Relaxed structures from a DFT study of rutile TiO2 with 2 Al for Ti and 1 O vacancy in 16 formula units; lowest arrangement found, (100) film clamped to the lattice of RuO2

They can include metastable forms, forms that only their symmetry keeps from distorting, and reference structures, such as a clean host or a free molecule. Many lattices were held, and may come from another functional. Learned potentials proposed many of the starting structures, and made any amorphous part.

A crystal, started in the rutile structure (2 Al, 31 O and 14 Ti atoms), relaxed in PBEsol while clamped as a (100) film:
47
Lattice="4.5661 4.4984 6.1883 4.5668 4.4991 -6.187 -4.4789 4.4337 -6.1888" pbc="T T T"
O 0.942 8.018 -10.846
O 1.565 10.323 -9.37
O -1.223 7.606 -9.153
Ti 0.271 9.045 -9.212
Ti 2.663 11.428 -8.009
Al -2.208 6.621 -7.726
O 1.042 8.123 -7.699
Ti 2.372 6.657 -7.584
Ti -4.392 4.48 -6.191
O -3.082 5.747 -6.233
O 1.445 5.791 -6.226
O -1.358 7.475 -6.227
O 3.268 7.531 -6.217
Ti -0.108 8.708 -6.207
O 3.211 11.97 -6.239
Ti 0.013 4.462 -6.034
Ti 4.663 8.878 -6.033
O 1.042 8.116 -4.753
O 0.954 3.496 -4.698
O -0.836 5.324 -4.69
O 3.704 5.308 -4.663
Al -2.208 6.617 -4.724
O 5.517 8.028 -4.688
O 3.704 9.826 -4.687
Ti 2.357 6.662 -4.501
Ti 2.659 11.418 -4.454
O -1.222 7.606 -3.314
Ti 0.27 9.044 -3.18
O -1.341 3.07 -3.129
O 1.442 5.783 -3.137
O 3.229 7.565 -3.127
O 1.572 10.331 -3.097
O 6.011 10.283 -3.126
Ti 0.059 4.416 -2.933
Ti 4.607 8.933 -2.93
O 0.938 3.54 -1.568
O -0.88 5.323 -1.602
O 0.946 8.022 -1.624
O 5.513 7.984 -1.597
O 3.737 9.814 -1.568
O 3.802 5.404 -1.516
Ti 2.321 6.708 -1.397
O 1.451 5.784 -0.038
O 3.187 7.606 -0.03
O 3.794 5.405 1.44
Ti 2.323 6.691 1.69
O 3.71 5.31 4.57

A crystal, started in the rutile structure (2 Al, 31 O and 14 Ti atoms), relaxed in r2SCAN+rVV10 while clamped as a (100) film:
47
Lattice="4.5457 4.4953 6.2119 4.5457 4.4953 -6.2125 -4.4609 4.4367 -6.2119" pbc="T T T"
O 0.936 8.016 -10.885
O 1.553 10.325 -9.419
Ti 0.259 9.051 -9.259
O -1.22 7.601 -9.184
Ti 2.648 11.422 -8.04
Al -2.197 6.625 -7.752
O 1.042 8.126 -7.727
Ti 2.358 6.659 -7.629
O -3.069 5.754 -6.254
O -1.349 7.474 -6.251
O 3.197 11.966 -6.259
Ti -4.369 4.48 -6.232
O 1.435 5.797 -6.242
O 3.257 7.519 -6.239
Ti -0.1 8.706 -6.236
Ti 0.004 4.468 -6.067
Ti 4.646 8.868 -6.067
O 1.044 8.122 -4.767
O 0.945 3.497 -4.707
O -0.837 5.326 -4.707
O 3.683 5.3 -4.676
Al -2.198 6.622 -4.743
O 5.497 8.026 -4.708
O 3.679 9.815 -4.699
Ti 2.343 6.653 -4.534
Ti 2.644 11.414 -4.472
O -1.218 7.603 -3.325
Ti 0.26 9.051 -3.207
O -1.334 3.063 -3.134
O 1.435 5.785 -3.143
O 3.212 7.558 -3.133
O 1.558 10.331 -3.087
O 5.981 10.281 -3.137
Ti 0.06 4.407 -2.954
Ti 4.577 8.931 -2.952
O 0.94 3.541 -1.568
O -0.879 5.319 -1.606
O 0.937 8.019 -1.621
O 5.488 7.985 -1.603
O 3.716 9.813 -1.569
O 3.788 5.403 -1.518
Ti 2.31 6.707 -1.417
O 1.447 5.786 -0.029
O 3.169 7.604 -0.028
O 3.783 5.406 1.447
Ti 2.303 6.69 1.681
O 3.685 5.301 4.594

A crystal, started in the rutile structure (2 Al, 31 O and 14 Ti atoms), relaxed in LDA while clamped as a (100) film:
47
Lattice="4.5099 4.4589 6.1551 4.5099 4.4589 -6.1544 -4.4282 4.4017 -6.1551" pbc="T T T"
O 0.922 7.95 -10.785
O 1.544 10.246 -9.312
Ti 0.254 8.972 -9.177
O -1.206 7.547 -9.085
Ti 2.629 11.335 -7.965
Al -2.183 6.571 -7.677
O 1.031 8.058 -7.659
Ti 2.333 6.603 -7.566
Ti -4.35 4.436 -6.168
O -3.052 5.704 -6.194
O 1.424 5.745 -6.187
O -1.34 7.417 -6.189
O 3.226 7.457 -6.18
Ti -0.098 8.645 -6.18
O 3.171 11.873 -6.2
Ti 0.006 4.427 -6.015
Ti 4.602 8.8 -6.014
O 0.941 3.472 -4.661
O -0.829 5.278 -4.655
Al -2.183 6.57 -4.695
O 5.446 7.963 -4.653
O 1.034 8.055 -4.73
O 3.653 9.742 -4.655
O 3.653 5.254 -4.632
Ti 2.322 6.607 -4.498
Ti 2.624 11.327 -4.42
O -1.204 7.549 -3.303
Ti 0.254 8.972 -3.168
O -1.327 3.042 -3.108
O 1.421 5.741 -3.112
O 3.185 7.498 -3.106
O 5.935 10.197 -3.106
O 1.55 10.252 -3.076
Ti 0.054 4.379 -2.931
Ti 4.547 8.854 -2.929
O 0.925 3.513 -1.552
O -0.875 5.278 -1.582
O 5.444 7.917 -1.579
O 0.926 7.956 -1.614
O 3.688 9.728 -1.551
O 3.755 5.362 -1.509
Ti 2.289 6.647 -1.411
O 1.431 5.739 -0.032
O 3.14 7.54 -0.025
O 3.752 5.364 1.43
Ti 2.291 6.634 1.659
O 3.658 5.258 4.542
